Relaxed surfaces of CsSb8Te4Zr12Ge12 (Fmmm)

Miller indices refer to the conventional cell with roughly a = 5.4 Å, b = 16.1 Å, c = 41.6 Å. A slab's termination, or an adsorbate's site, needn't be the most stable one. Unless it was free, the lattice is the bulk crystal's, which may come from another functional.

A (001) slab (2 Cs, 24 Ge, 16 Sb, 8 Te and 24 Zr atoms), relaxed in r2SCAN+rVV10:
74
Lattice="8.4528 0 0 -3.39 10.1552 0 0 0 37.7918" pbc="T T F"
Cs 0 -0.001 8.388
Te 2.547 0.849 11.077
Te 4.216 4.227 11.069
Te 0.847 5.928 11.069
Te 2.516 9.307 11.077
Sb -0.841 2.531 11.177
Sb 5.904 7.624 11.178
Zr 0 0 12.407
Zr 5.08 1.702 12.368
Zr 1.686 3.391 12.366
Zr -1.695 5.078 12.354
Zr 3.376 6.764 12.366
Zr -0.017 8.454 12.368
Ge 5.912 3.385 14.548
Ge 0 4.234 14.547
Ge 5.063 5.921 14.547
Ge -0.849 6.77 14.549
Ge 4.227 0 14.554
Ge 6.755 0.846 14.558
Ge 0.851 1.697 14.558
Ge 3.38 2.539 14.554
Ge 2.531 5.078 14.556
Ge 1.683 7.616 14.555
Ge 4.212 8.458 14.558
Ge -1.692 9.309 14.559
Zr 2.538 0.847 16.706
Zr -0.847 2.541 16.697
Zr 4.223 4.231 16.703
Zr 0.84 5.924 16.702
Zr -2.543 7.614 16.698
Zr 2.525 9.308 16.706
Sb 0 0 17.944
Sb 5.071 1.693 17.947
Sb 1.688 3.387 17.947
Sb -1.695 5.077 17.947
Sb 3.374 6.769 17.947
Sb -0.007 8.462 17.948
Sb 2.535 0.845 19.844
Sb -0.848 2.538 19.847
Sb 4.222 4.232 19.844
Sb 0.841 5.925 19.845
Sb -2.542 7.617 19.845
Sb 2.527 9.307 19.845
Zr 5.067 1.692 21.085
Zr 1.69 3.386 21.086
Zr -1.695 5.08 21.094
Zr 3.376 6.77 21.089
Zr -0.007 8.463 21.089
Zr -3.39 10.153 21.095
Ge 4.225 0 23.238
Ge 6.754 0.842 23.234
Ge 0.851 1.693 23.233
Ge 3.379 2.539 23.238
Ge 5.907 3.385 23.233
Ge 0.003 4.236 23.234
Ge 2.532 5.078 23.237
Ge 5.064 5.924 23.243
Ge -0.847 6.773 23.245
Ge 1.684 7.616 23.236
Ge 4.216 8.46 23.245
Ge -1.696 9.309 23.243
Zr 2.525 0.837 25.424
Zr -0.848 2.539 25.385
Zr 4.233 4.24 25.424
Zr 0.839 5.93 25.426
Zr -2.542 7.616 25.437
Zr 2.529 9.303 25.426
Sb 8.446 0.008 26.614
Sb -1.689 5.07 26.614
Te 5.059 1.69 26.715
Te 1.699 3.387 26.715
Te 3.369 6.766 26.723
Te -0.001 8.467 26.723
Cs -0.847 2.54 29.403

A (133) slab (3 Cs, 36 Ge, 24 Sb, 12 Te and 36 Zr atoms), relaxed in r2SCAN+rVV10:
111
Lattice="11.3473 0 0 -5.6654 22.1507 0 0 0 28.8415" pbc="T T F"
Te 3.842 19.491 8.084
Ge -3.811 15.946 9.103
Ge 0.041 15.959 9.093
Ge 3.781 15.857 9.183
Sb 1.886 4.931 9.535
Sb 0.017 10.59 9.54
Sb 7.559 10.574 9.549
Sb 3.806 10.594 9.554
Te 9.547 3.471 9.753
Zr -1.891 17.847 9.82
Zr 2.09 18.033 9.827
Zr 5.507 17.977 9.823
Zr 0.037 13.47 10.391
Zr 7.542 13.457 10.384
Zr 3.769 13.439 10.475
Cs 10.887 0.036 10.613
Ge 7.611 6.606 10.669
Ge 0.081 6.682 10.717
Ge 3.681 6.68 10.716
Ge -1.891 15.47 10.877
Ge 1.894 15.525 10.894
Ge 5.673 15.494 10.923
Zr 5.684 8.733 11.08
Zr -1.89 8.752 11.072
Zr 1.892 8.809 11.126
Sb -1.878 11.739 11.748
Te -3.793 18.91 11.72
Te 0.013 18.915 11.692
Sb 5.663 11.705 11.794
Sb 1.883 11.755 11.835
Zr 7.742 4.087 11.874
Zr 0.001 4.153 11.955
Zr 3.602 4.197 12.002
Sb 3.799 18.781 11.989
Ge 5.68 6.135 12.278
Ge 9.466 6.216 12.413
Ge 1.859 6.303 12.537
Ge -3.791 14.999 12.766
Ge 0.014 15.004 12.777
Ge 3.787 15.01 12.842
Te 5.653 2.387 13.118
Sb -0.003 9.394 13.25
Sb 7.576 9.378 13.222
Te 1.846 2.301 13.319
Sb 3.778 9.389 13.251
Zr -1.881 17.106 13.3
Sb 9.487 2.343 13.442
Zr 1.886 17.075 13.399
Zr 5.677 17.089 13.409
Zr -0.015 12.428 14.023
Zr 7.579 12.391 13.96
Zr 3.786 12.43 14.053
Ge 3.772 5.732 14.327
Ge 7.569 5.7 14.271
Ge -0.012 5.7 14.369
Cs 1.894 21.182 14.421
Ge -1.882 14.513 14.472
Ge 5.681 14.481 14.514
Ge 1.884 14.513 14.571
Zr -1.879 7.785 14.818
Zr 5.667 7.783 14.789
Zr 1.874 7.822 14.881
Zr 3.777 3.124 15.433
Zr 7.567 3.138 15.442
Sb -0.034 17.87 15.399
Zr -0.013 3.107 15.542
Te -3.74 17.912 15.522
Sb -1.891 10.82 15.592
Sb 1.877 10.836 15.619
Sb 5.675 10.825 15.591
Te 3.8 17.826 15.724
Ge 5.666 5.203 16
Ge 1.897 5.214 16.075
Ge 9.439 5.209 16.065
Ge 7.595 13.91 16.305
Ge -0.013 13.997 16.429
Ge 3.773 14.078 16.563
Zr 5.852 16.016 16.839
Sb 5.655 1.432 16.853
Zr -1.895 16.06 16.887
Sb 3.79 8.508 17.047
Sb 7.57 8.458 17.007
Zr 1.711 16.127 16.967
Te 1.899 1.303 17.122
Te 9.44 1.298 17.149
Sb -0.016 8.474 17.094
Zr 7.561 11.404 17.715
Zr -0.004 11.461 17.769
Zr 3.769 11.48 17.761
Ge 3.78 4.719 17.918
Ge 7.559 4.688 17.948
Ge -0.003 4.743 17.964
Ge -1.975 13.531 18.124
Ge 5.772 13.533 18.125
Ge 1.842 13.607 18.173
Cs -1.433 20.177 18.229
Zr 5.684 6.774 18.366
Zr 9.416 6.743 18.451
Zr 1.911 6.756 18.458
Zr 3.946 2.236 19.019
Zr 7.363 2.18 19.015
Zr -0.003 2.366 19.022
Te -0.094 16.742 19.089
Sb -1.911 9.623 19.302
Sb 1.894 9.64 19.292
Sb 5.647 9.619 19.288
Sb -3.78 15.283 19.306
Ge 1.917 4.267 19.739
Ge 9.412 4.255 19.748
Ge 5.673 4.357 19.658
Te 5.611 0.722 20.757

A (010) slab (3 Cs, 36 Ge, 24 Sb, 12 Te and 36 Zr atoms), relaxed in r2SCAN+rVV10:
111
Lattice="5.353 0 0 2.6765 21.4118 0 0 0 40.4337" pbc="T T F"
Ge 4.019 14.837 8.341
Ge 6.687 14.837 8.341
Sb 2.677 12.14 8.865
Te 2.677 3.254 9.231
Sb 5.353 9.521 9.329
Te 5.353 18.174 9.271
Zr 2.677 17.009 9.524
Zr 5.353 12.711 9.611
Zr 2.677 8.45 9.707
Zr 5.353 4.101 9.901
Ge 1.353 6.303 10.876
Ge 4 6.303 10.876
Ge 4.013 14.915 10.896
Ge 6.693 14.915 10.896
Cs 5.353 21.326 11.74
Zr 2.677 12.774 12.126
Zr 5.353 17.138 12.113
Sb 2.677 18.365 12.1
Zr 5.353 8.481 12.221
Sb 2.677 9.695 12.214
Sb 5.353 11.549 12.21
Sb 5.353 2.788 12.321
Zr 2.677 4.136 12.268
Ge 1.333 6.31 13.547
Ge 4.02 6.31 13.547
Ge 4.009 14.969 13.545
Ge 6.697 14.969 13.545
Zr 2.677 17.191 14.797
Te 5.353 18.48 14.779
Te 2.677 2.827 14.926
Zr 5.353 4.133 14.94
Zr 2.677 8.488 14.88
Sb 5.353 9.682 14.896
Sb 2.677 11.626 14.862
Zr 5.353 12.826 14.851
Ge 1.336 6.333 16.223
Ge 4.017 6.333 16.223
Ge 4.009 15.012 16.173
Ge 6.697 15.012 16.173
Sb 5.353 11.626 17.54
Zr 2.677 12.872 17.528
Zr 5.353 17.211 17.481
Te 2.677 18.509 17.461
Te 5.353 2.871 17.602
Zr 2.677 4.157 17.596
Zr 5.353 8.495 17.571
Sb 2.677 9.74 17.55
Ge 1.339 6.352 18.908
Ge 4.014 6.352 18.908
Ge 4.014 15.038 18.855
Ge 6.692 15.038 18.855
Sb 5.353 18.423 20.149
Cs 0 0 20.217
Zr 2.677 8.512 20.232
Sb 5.353 9.748 20.227
Sb 2.677 11.664 20.207
Zr 5.353 12.9 20.201
Zr 2.677 17.222 20.156
Sb 2.677 2.989 20.285
Zr 5.353 4.19 20.277
Ge 4.016 15.06 21.525
Ge 6.69 15.06 21.525
Ge 1.338 6.374 21.578
Ge 4.015 6.374 21.578
Zr 5.353 17.255 22.838
Te 2.677 18.541 22.831
Zr 5.353 8.539 22.906
Sb 2.677 9.785 22.894
Sb 5.353 11.671 22.884
Zr 2.677 12.917 22.863
Te 5.353 2.903 22.973
Zr 2.677 4.2 22.952
Ge 4.012 15.079 24.211
Ge 6.694 15.079 24.211
Ge 1.332 6.4 24.261
Ge 4.021 6.4 24.261
Sb 2.677 11.73 25.537
Zr 2.677 17.279 25.494
Te 5.353 18.585 25.508
Zr 5.353 4.22 25.637
Zr 2.677 8.585 25.582
Sb 5.353 9.786 25.572
Zr 5.353 12.924 25.554
Te 2.677 2.932 25.655
Ge 1.333 6.443 26.889
Ge 4.02 6.443 26.889
Ge 4.009 15.101 26.886
Ge 6.697 15.101 26.886
Sb 2.677 18.624 28.113
Sb 2.677 9.862 28.224
Sb 5.353 11.717 28.219
Zr 2.677 12.931 28.212
Zr 5.353 17.276 28.165
Sb 5.353 3.047 28.334
Zr 2.677 4.274 28.32
Zr 5.353 8.638 28.307
Cs 2.677 0.086 28.693
Ge 1.337 6.496 29.538
Ge 4.016 6.496 29.538
Ge 4.029 15.109 29.558
Ge 6.677 15.109 29.558
Zr 2.677 17.311 30.533
Zr 5.353 12.962 30.727
Zr 2.677 8.701 30.823
Zr 5.353 4.403 30.909
Sb 2.677 11.891 31.105
Te 2.677 3.238 31.163
Te 5.353 18.157 31.203
Sb 5.353 9.272 31.569
Ge 1.343 6.574 32.093
Ge 4.01 6.574 32.093

A (010) slab (2 Cs, 24 Ge, 16 Sb, 8 Te and 24 Zr atoms), relaxed in r2SCAN+rVV10 with the first 24 atoms held:
74
Lattice="5.353 0 0 2.6765 21.4118 0 0 0 31.0889" pbc="T T F"
Ge 1.339 6.366 13.54
Ge 4.014 6.366 13.54
Ge 4.016 15.046 13.54
Ge 6.69 15.046 13.54
Te 5.353 2.889 14.881
Zr 2.677 4.176 14.866
Zr 5.353 8.519 14.874
Sb 2.677 9.755 14.872
Sb 5.353 11.657 14.872
Zr 2.677 12.893 14.874
Zr 5.353 17.236 14.866
Te 2.677 18.523 14.881
Ge 1.338 6.367 16.208
Ge 4.015 6.367 16.208
Ge 4.015 15.045 16.208
Ge 6.691 15.045 16.208
Te 2.677 2.889 17.535
Zr 5.353 4.176 17.55
Zr 2.677 8.519 17.542
Sb 5.353 9.755 17.544
Sb 2.677 11.657 17.544
Zr 5.353 12.893 17.542
Zr 2.677 17.236 17.55
Te 5.353 18.523 17.535
Ge 1.331 6.478 8.352
Ge 4.022 6.478 8.352
Ge 4.008 14.933 8.352
Ge 6.698 14.933 8.352
Sb 2.677 9.216 9.023
Sb 5.353 12.196 9.023
Te 5.353 3.155 9.319
Te 2.677 18.257 9.319
Zr 2.677 4.318 9.55
Zr 5.353 8.538 9.648
Zr 2.677 12.874 9.648
Zr 5.353 17.094 9.55
Ge 1.333 6.394 10.92
Ge 4.02 6.394 10.92
Ge 4.009 15.017 10.92
Ge 6.697 15.017 10.92
Cs 0 0 11.913
Sb 2.677 2.982 12.154
Zr 5.353 4.179 12.17
Zr 2.677 8.544 12.153
Sb 5.353 9.784 12.212
Sb 2.677 11.628 12.212
Zr 5.353 12.868 12.153
Zr 2.677 17.233 12.17
Sb 5.353 18.43 12.154
Ge 1.332 6.378 18.914
Ge 4.021 6.378 18.914
Ge 4.008 15.034 18.914
Ge 6.698 15.034 18.914
Sb 5.353 2.848 20.177
Zr 2.677 4.22 20.204
Zr 5.353 8.57 20.234
Sb 2.677 9.758 20.2
Sb 5.353 11.653 20.2
Zr 2.677 12.841 20.234
Zr 5.353 17.192 20.204
Sb 2.677 18.564 20.177
Cs 2.677 0 20.982
Ge 1.352 6.414 21.572
Ge 4.001 6.414 21.572
Ge 4.028 14.998 21.572
Ge 6.678 14.998 21.572
Zr 5.353 4.221 22.567
Zr 2.677 17.191 22.567
Zr 2.677 8.601 22.75
Zr 5.353 12.81 22.75
Sb 5.353 9.565 23.104
Sb 2.677 11.846 23.104
Te 2.677 3.391 23.27
Te 5.353 18.021 23.27

A (101) slab (4 Cs, 48 Ge, 32 Sb, 16 Te and 48 Zr atoms), relaxed in r2SCAN+rVV10 with the first 58 atoms held:
148
Lattice="16.0358 0 0 0 21.5784 0 0 0 26.6451" pbc="T T F"
Ge 1.341 6.815 11.383
Ge 4.009 6.816 11.384
Ge 6.677 6.815 11.385
Ge 9.359 6.815 11.385
Ge 12.027 6.816 11.384
Ge 14.695 6.815 11.383
Zr 8.018 17.747 11.366
Zr 2.667 17.767 11.364
Zr 13.369 17.767 11.364
Zr 0 13.463 11.902
Zr 5.343 13.457 11.903
Zr 10.693 13.457 11.903
Sb 2.673 12.231 12.056
Sb 8.018 12.232 12.056
Sb 13.363 12.231 12.056
Sb 0 10.342 12.292
Sb 5.345 10.344 12.292
Sb 10.691 10.344 12.292
Zr 2.675 9.117 12.445
Zr 8.018 9.111 12.446
Zr 13.361 9.117 12.445
Zr 0 4.827 12.981
Zr 5.351 4.808 12.984
Zr 10.685 4.808 12.984
Ge 1.341 15.759 12.963
Ge 4.009 15.758 12.964
Ge 6.677 15.76 12.964
Ge 9.359 15.76 12.964
Ge 12.027 15.758 12.964
Ge 14.695 15.759 12.963
Te 2.682 3.531 13.143
Te 13.354 3.531 13.143
Sb 8.018 3.63 13.131
Cs 0 0.664 13.502
Sb 8.018 19.277 13.872
Te 2.682 19.376 13.86
Te 13.354 19.376 13.86
Ge 1.341 7.147 14.041
Ge 4.009 7.148 14.04
Ge 6.677 7.147 14.039
Ge 9.359 7.147 14.039
Ge 12.027 7.148 14.04
Ge 14.695 7.147 14.041
Zr 0 18.079 14.022
Zr 5.351 18.099 14.02
Zr 10.685 18.099 14.02
Zr 2.675 13.789 14.558
Zr 8.018 13.795 14.558
Zr 13.361 13.789 14.558
Sb 0 12.564 14.711
Sb 5.345 12.563 14.712
Sb 10.691 12.563 14.712
Sb 2.673 10.676 14.948
Sb 8.018 10.674 14.948
Sb 13.363 10.676 14.948
Zr 0 9.443 15.102
Zr 5.343 9.449 15.101
Zr 10.693 9.449 15.101
Sb 8.018 17.798 8.218
Te 2.632 18.217 8.212
Te 13.404 18.217 8.212
Cs 0 0.054 8.274
Ge 4.002 6.562 8.84
Ge 12.034 6.562 8.84
Ge 1.372 6.543 8.859
Ge 6.678 6.49 8.876
Ge 9.358 6.49 8.876
Ge 14.663 6.543 8.859
Sb 8.018 9.183 9.022
Zr 5.324 17.431 9.013
Zr 10.712 17.431 9.013
Sb 0 12.223 9.135
Zr 0 17.411 9.053
Sb 5.415 12 9.173
Sb 10.621 12 9.173
Zr 2.723 13.092 9.389
Zr 13.313 13.092 9.389
Zr 8.018 13.215 9.403
Sb 2.629 9.919 9.545
Sb 13.407 9.919 9.545
Sb 0 3.906 9.804
Zr 0 8.796 9.782
Zr 5.306 8.836 9.799
Zr 10.73 8.836 9.799
Ge 1.371 15.405 10.332
Ge 3.993 15.421 10.314
Ge 12.043 15.421 10.314
Ge 14.665 15.405 10.332
Ge 6.69 15.455 10.328
Ge 9.346 15.455 10.328
Te 5.377 3.259 10.377
Te 10.659 3.259 10.377
Zr 2.76 4.585 10.401
Zr 8.018 4.569 10.391
Zr 13.275 4.585 10.401
Cs 8.018 0.397 10.953
Sb 0 19.108 11.243
Te 5.339 19.158 11.211
Te 10.696 19.158 11.211
Ge 6.64 16.053 15.545
Ge 9.396 16.053 15.545
Zr 2.65 5.148 15.634
Zr 13.386 5.148 15.634
Zr 8.018 5.167 15.583
Ge 1.339 16.05 15.552
Ge 14.697 16.05 15.552
Ge 4.015 16.05 15.568
Ge 12.021 16.05 15.568
Sb 0 3.814 15.753
Te 5.348 3.761 15.81
Te 10.687 3.761 15.81
Cs 8.018 0.908 16.057
Ge 6.7 7.444 16.643
Ge 9.336 7.444 16.643
Zr 2.757 18.29 16.591
Zr 8.018 18.301 16.59
Zr 13.279 18.29 16.591
Te 5.384 19.6 16.638
Te 10.652 19.6 16.638
Ge 1.36 7.495 16.66
Ge 3.975 7.496 16.67
Ge 12.061 7.496 16.67
Ge 14.676 7.495 16.66
Zr 0 14.086 17.213
Zr 5.299 14.051 17.208
Zr 10.737 14.051 17.208
Sb 0 18.934 17.175
Sb 2.628 12.97 17.458
Sb 13.407 12.97 17.458
Zr 8.018 9.677 17.606
Zr 2.721 9.811 17.616
Zr 13.315 9.811 17.616
Sb 5.419 10.897 17.827
Sb 10.617 10.897 17.827
Sb 0 10.708 17.853
Sb 8.018 13.69 17.944
Zr 0 5.457 17.959
Zr 5.297 5.518 17.986
Zr 10.739 5.518 17.986
Ge 1.355 16.343 18.081
Ge 3.984 16.312 18.125
Ge 12.052 16.312 18.125
Ge 14.681 16.343 18.081
Ge 6.679 16.374 18.054
Ge 9.357 16.374 18.054
Te 2.658 4.788 18.793
Te 13.378 4.788 18.793
Sb 8.018 5.368 18.794

A (011) slab (2 Cs, 24 Ge, 16 Sb, 8 Te and 24 Zr atoms), relaxed in r2SCAN+rVV10 with the first 25 atoms held:
74
Lattice="5.353 0 0 0 22.8638 0 0 0 30.4284" pbc="T T F"
Cs 0 0 12.713
Zr 0 13.948 13.196
Sb 2.677 12.791 13.631
Zr 2.677 4.846 13.747
Ge 1.339 16.432 13.69
Ge 4.014 16.432 13.69
Sb 2.677 20.065 13.762
Te 0 3.646 14.212
Ge 1.338 7.369 14.235
Ge 4.015 7.369 14.235
Zr 0 18.934 14.185
Sb 0 11.01 14.298
Zr 2.677 9.852 14.73
Zr 2.677 14.891 15.699
Sb 0 13.73 16.134
Ge 1.339 17.372 16.202
Ge 4.014 17.372 16.202
Te 0 21.099 16.238
Zr 0 5.787 16.26
Te 2.677 4.577 16.697
Ge 1.337 8.303 16.734
Ge 4.016 8.303 16.734
Zr 2.677 19.888 16.676
Sb 2.677 11.946 16.802
Zr 0 10.784 17.237
Zr 0 12.117 8.338
Sb 2.677 11.046 8.358
Te 0 2.222 8.664
Ge 1.304 14.612 8.729
Ge 4.049 14.612 8.729
Te 2.677 18.141 8.684
Zr 2.677 3.193 9.06
Sb 0 8.942 9.181
Zr 0 17.046 9.239
Ge 1.326 5.655 9.261
Ge 4.027 5.655 9.261
Zr 2.677 8.093 9.736
Zr 2.677 12.973 10.644
Sb 0 11.83 11.128
Zr 0 3.992 11.22
Ge 1.336 15.475 11.187
Ge 4.017 15.475 11.187
Te 0 19.207 11.219
Zr 2.677 18.013 11.638
Ge 1.346 6.448 11.715
Ge 4.007 6.448 11.715
Sb 2.677 2.691 11.764
Sb 2.677 10.105 11.796
Zr 0 8.935 12.19
Zr 0 15.813 18.253
Sb 2.677 14.642 18.633
Ge 1.356 18.305 18.718
Ge 3.997 18.305 18.718
Te 2.677 22.129 18.659
Zr 2.677 6.733 18.791
Sb 0 5.559 19.18
Zr 0 20.768 19.187
Ge 1.336 9.26 19.252
Ge 4.017 9.26 19.252
Sb 0 12.914 19.292
Zr 2.677 11.772 19.784
Cs 2.677 2.841 20.409
Zr 2.677 16.645 20.693
Zr 0 7.661 21.186
Ge 1.306 19.107 21.171
Ge 4.047 19.107 21.171
Sb 0 15.809 21.271
Zr 2.677 21.546 21.397
Ge 1.304 10.126 21.695
Ge 4.049 10.126 21.695
Te 2.677 6.579 21.779
Sb 0 22.322 21.865
Zr 0 12.618 22.084
Sb 2.677 13.691 22.068

A (100) slab (4 Cs, 48 Ge, 32 Sb, 16 Te and 48 Zr atoms), relaxed in r2SCAN+rVV10 with the first 62 atoms held:
148
Lattice="16.0358 0 0 8.0179 21.4118 0 0 0 27.0878" pbc="T T F"
Cs 8.018 0 12.206
Te 5.336 2.889 12.206
Te 10.7 2.889 12.206
Sb 16.036 2.989 12.206
Zr 2.667 4.176 12.206
Zr 8.018 4.196 12.206
Zr 13.369 4.176 12.206
Zr 5.343 8.519 12.206
Zr 10.693 8.519 12.206
Zr 16.036 8.513 12.206
Sb 8.018 9.753 12.206
Sb 13.363 9.755 12.206
Sb 18.709 9.755 12.206
Sb 5.345 11.657 12.206
Sb 10.691 11.657 12.206
Sb 16.036 11.658 12.206
Zr 8.018 12.899 12.206
Zr 13.361 12.893 12.206
Zr 18.711 12.893 12.206
Zr 10.685 17.236 12.206
Zr 16.036 17.216 12.206
Zr 21.387 17.236 12.206
Sb 8.018 18.423 12.206
Te 13.354 18.523 12.206
Te 18.718 18.523 12.206
Ge 4.009 6.367 13.544
Ge 6.677 6.366 13.545
Ge 9.359 6.366 13.545
Ge 12.027 6.367 13.544
Ge 14.695 6.366 13.543
Ge 17.377 6.366 13.543
Ge 6.677 15.046 13.543
Ge 9.359 15.046 13.543
Ge 12.027 15.045 13.544
Ge 14.695 15.046 13.545
Ge 17.377 15.046 13.545
Ge 20.045 15.045 13.544
Cs 0 0 14.882
Te 2.682 2.889 14.882
Te 13.354 2.889 14.882
Sb 8.018 2.989 14.882
Zr 5.351 4.176 14.882
Zr 10.685 4.176 14.882
Zr 16.036 4.196 14.882
Zr 8.018 8.513 14.882
Zr 13.361 8.519 14.882
Zr 18.711 8.519 14.882
Sb 5.345 9.755 14.882
Sb 10.691 9.755 14.882
Sb 16.036 9.753 14.882
Sb 8.018 11.658 14.882
Sb 13.363 11.657 14.882
Sb 18.709 11.657 14.882
Zr 5.343 12.893 14.882
Zr 10.693 12.893 14.882
Zr 16.036 12.899 14.882
Zr 8.018 17.216 14.882
Zr 13.369 17.236 14.882
Zr 18.703 17.236 14.882
Sb 16.036 18.423 14.882
Te 10.7 18.523 14.882
Te 21.372 18.523 14.882
Ge 4.032 6.45 8.345
Ge 12.004 6.45 8.345
Ge 6.662 6.423 8.396
Ge 9.373 6.423 8.396
Ge 14.696 6.378 8.418
Ge 17.375 6.378 8.418
Sb 16.036 9.028 8.859
Sb 8.018 3.738 8.965
Sb 16.036 17.644 9.081
Te 10.656 18.021 9.11
Te 21.415 18.021 9.11
Sb 13.435 11.784 9.322
Sb 18.637 11.784 9.322
Sb 8.018 12.002 9.313
Te 2.633 2.994 9.428
Te 13.403 2.994 9.428
Sb 5.389 9.684 9.428
Sb 10.647 9.684 9.428
Zr 8.018 8.549 9.539
Zr 13.317 8.58 9.545
Zr 18.754 8.58 9.545
Zr 5.26 4.304 9.626
Zr 10.776 4.304 9.626
Zr 16.036 4.283 9.629
Cs 8.018 21.387 9.618
Zr 5.294 12.84 9.662
Zr 10.741 12.84 9.662
Zr 16.036 12.963 9.688
Zr 8.018 17.106 9.791
Zr 13.339 17.147 9.786
Zr 18.732 17.147 9.786
Ge 4.004 6.399 10.918
Ge 6.678 6.396 10.941
Ge 9.358 6.396 10.941
Ge 12.032 6.399 10.918
Ge 14.659 6.391 10.947
Ge 17.412 6.391 10.947
Ge 6.646 15.003 10.886
Ge 9.39 15.003 10.886
Ge 12.007 15.025 10.879
Ge 20.064 15.025 10.879
Ge 14.711 15.056 10.891
Ge 17.361 15.056 10.891
Ge 6.678 15.016 16.147
Ge 9.358 15.016 16.147
Ge 14.659 15.021 16.141
Ge 17.412 15.021 16.141
Ge 4.028 6.387 16.209
Ge 6.646 6.408 16.202
Ge 9.39 6.408 16.202
Ge 12.007 6.387 16.209
Ge 14.711 6.356 16.196
Ge 17.361 6.356 16.196
Ge 12.032 15.013 16.17
Ge 20.039 15.013 16.17
Zr 2.697 4.264 17.302
Zr 8.018 4.306 17.297
Zr 13.339 4.264 17.302
Zr 16.036 8.449 17.4
Zr 5.294 8.572 17.426
Zr 10.741 8.572 17.426
Cs 8.018 0.025 17.47
Zr 13.317 12.832 17.543
Zr 18.754 12.832 17.543
Zr 8.018 12.863 17.548
Zr 10.776 17.108 17.462
Zr 16.036 17.129 17.459
Zr 21.296 17.108 17.462
Sb 5.389 11.728 17.66
Sb 10.647 11.728 17.66
Te 13.403 18.418 17.66
Te 18.669 18.418 17.66
Sb 8.018 9.41 17.775
Sb 13.435 9.628 17.766
Sb 18.637 9.628 17.766
Te 5.38 3.391 17.978
Te 10.656 3.391 17.978
Sb 16.036 3.768 18.007
Sb 8.018 17.673 18.123
Sb 16.036 12.384 18.229
Ge 6.662 14.989 18.692
Ge 9.373 14.989 18.692
Ge 12.004 14.961 18.743
Ge 14.696 15.033 18.67
Ge 17.375 15.033 18.67
Ge 20.068 14.961 18.743
